Relaxed surfaces of GaLi4Ge (Amm2)

Miller indices refer to the conventional cell with roughly a = 4.3 Å, b = 4.5 Å, c = 9.3 Å. A slab's termination, or an adsorbate's site, needn't be the most stable one. Unless it was free, the lattice is the bulk crystal's, which may come from another functional.

A (010) slab (4 Ga, 4 Ge and 16 Li atoms), relaxed in RPBE with the first 12 atoms held:
24
Lattice="4.3691 0 0 0 9.6256 0 0 0 20.856" pbc="T T F"
Li 0 0.814 9.295
Li 2.185 2.444 9.295
Ga 0 4.001 9.295
Ge 2.185 5.612 9.295
Li 0 7.134 9.295
Li 2.185 8.872 9.295
Ge 2.185 0.799 11.561
Li 0 2.321 11.561
Li 2.185 4.06 11.561
Li 0 5.627 11.561
Li 2.185 7.257 11.561
Ga 0 8.813 11.561
Li 0 2.101 6.667
Li 2.185 7.473 6.871
Ga 0 8.871 6.999
Ge 2.185 0.747 7.107
Li 0 5.73 7.142
Li 2.185 3.858 7.169
Li 0 0.917 13.714
Ge 2.185 5.56 13.749
Li 2.185 8.671 13.687
Ga 0 4.058 13.857
Li 2.185 2.66 13.985
Li 0 6.914 14.189

A (010) slab (4 Ga, 4 Ge and 16 Li atoms), relaxed in RPBE with the first 12 atoms held:
24
Lattice="4.3691 0 0 0 9.6256 0 0 0 20.856" pbc="T T F"
Li 0 2.101 5.417
Li 2.185 7.473 5.621
Ga 0 8.871 5.749
Ge 2.185 0.747 5.857
Li 2.185 3.858 5.919
Li 0 5.73 5.892
Li 0 0.814 8.045
Li 2.185 2.444 8.045
Ga 0 4.001 8.045
Ge 2.185 5.612 8.045
Li 0 7.134 8.045
Li 2.185 8.872 8.045
Li 2.185 4.031 10.187
Li 2.185 7.204 10.181
Li 0 2.325 10.29
Ge 2.185 0.821 10.437
Li 0 5.709 10.385
Ga 0 8.769 10.392
Ge 2.185 5.545 12.421
Li 2.185 8.546 12.391
Li 0 0.903 12.491
Ga 0 4.039 12.605
Li 2.185 2.663 12.651
Li 0 6.853 13.057

A (010) slab with CO added as an adsorbate (1 C, 8 Ga, 8 Ge, 32 Li and 1 O atoms), relaxed in RPBE with the first 24 atoms held:
50
Lattice="8.7382 0 0 0 9.6256 0 0 0 20.856" pbc="T T F"
Li 0 2.101 5.417
Li 4.369 2.101 5.417
Li 2.185 7.473 5.621
Li 6.554 7.473 5.621
Ga 0 8.871 5.749
Ga 4.369 8.871 5.749
Ge 2.185 0.747 5.857
Ge 6.554 0.747 5.857
Li 2.185 3.858 5.919
Li 6.554 3.858 5.919
Li 0 5.73 5.892
Li 4.369 5.73 5.892
Li 0 0.814 8.045
Li 4.369 0.814 8.045
Li 2.185 2.444 8.045
Li 6.554 2.444 8.045
Ga 0 4.001 8.045
Ga 4.369 4.001 8.045
Ge 2.185 5.612 8.045
Ge 6.554 5.612 8.045
Li 0 7.134 8.045
Li 4.369 7.134 8.045
Li 2.185 8.872 8.045
Li 6.554 8.872 8.045
Li 2.013 4.085 10.227
Li 6.726 4.085 10.227
Li 2.258 7.223 10.217
Li 6.481 7.223 10.217
Li 0 2.224 10.318
Li 4.369 2.367 10.331
Li 4.369 5.562 10.306
Ga 0 8.816 10.257
Ga 4.369 8.768 10.273
Ge 2.207 0.765 10.517
Ge 6.531 0.765 10.517
Li 0 6.027 10.763
Li 4.369 0.766 12.463
Ga 0 3.967 12.504
Ge 2.162 5.527 12.509
Ge 6.577 5.527 12.509
Li 1.79 8.432 12.504
Li 6.949 8.432 12.504
Li 0 0.88 12.576
Li 2.218 2.628 12.683
Li 6.52 2.628 12.683
Ga 4.369 4.074 12.702
Li 4.369 6.94 12.713
C 0 9.007 13.927
Li 0 6.274 14.073
O 0 8.159 14.786

A (010) slab (8 Ga, 8 Ge and 32 Li atoms), relaxed in RPBE with the first 24 atoms held:
48
Lattice="8.7382 0 0 0 9.6256 0 0 0 20.856" pbc="T T F"
Li 0 2.101 5.417
Li 4.369 2.101 5.417
Li 2.185 7.473 5.621
Li 6.554 7.473 5.621
Ga 0 8.871 5.749
Ga 4.369 8.871 5.749
Ge 2.185 0.747 5.857
Ge 6.554 0.747 5.857
Li 2.185 3.858 5.919
Li 6.554 3.858 5.919
Li 0 5.73 5.892
Li 4.369 5.73 5.892
Li 0 0.814 8.045
Li 4.369 0.814 8.045
Li 2.185 2.444 8.045
Li 6.554 2.444 8.045
Ga 0 4.001 8.045
Ga 4.369 4.001 8.045
Ge 2.185 5.612 8.045
Ge 6.554 5.612 8.045
Li 0 7.134 8.045
Li 4.369 7.134 8.045
Li 2.185 8.872 8.045
Li 6.554 8.872 8.045
Li 8.737 2.253 10.25
Li 2.036 4.076 10.222
Li 6.701 4.076 10.222
Li 2.249 7.22 10.181
Li 6.486 7.22 10.18
Li 4.369 5.593 10.345
Ga 4.368 8.756 10.316
Ga 8.737 8.804 10.275
Li 4.367 2.357 10.351
Ge 2.2 0.76 10.525
Ge 6.536 0.761 10.525
Li 8.736 5.976 10.688
Ga 8.736 3.93 12.45
Li 4.367 0.745 12.507
Li 8.736 0.968 12.49
Ge 2.158 5.54 12.489
Ge 6.575 5.539 12.489
Li 1.803 8.358 12.469
Li 6.93 8.358 12.469
Li 2.229 2.647 12.7
Li 6.504 2.648 12.701
Ga 4.366 4.096 12.727
Li 4.367 6.949 12.793
Li 8.735 6.308 13.86
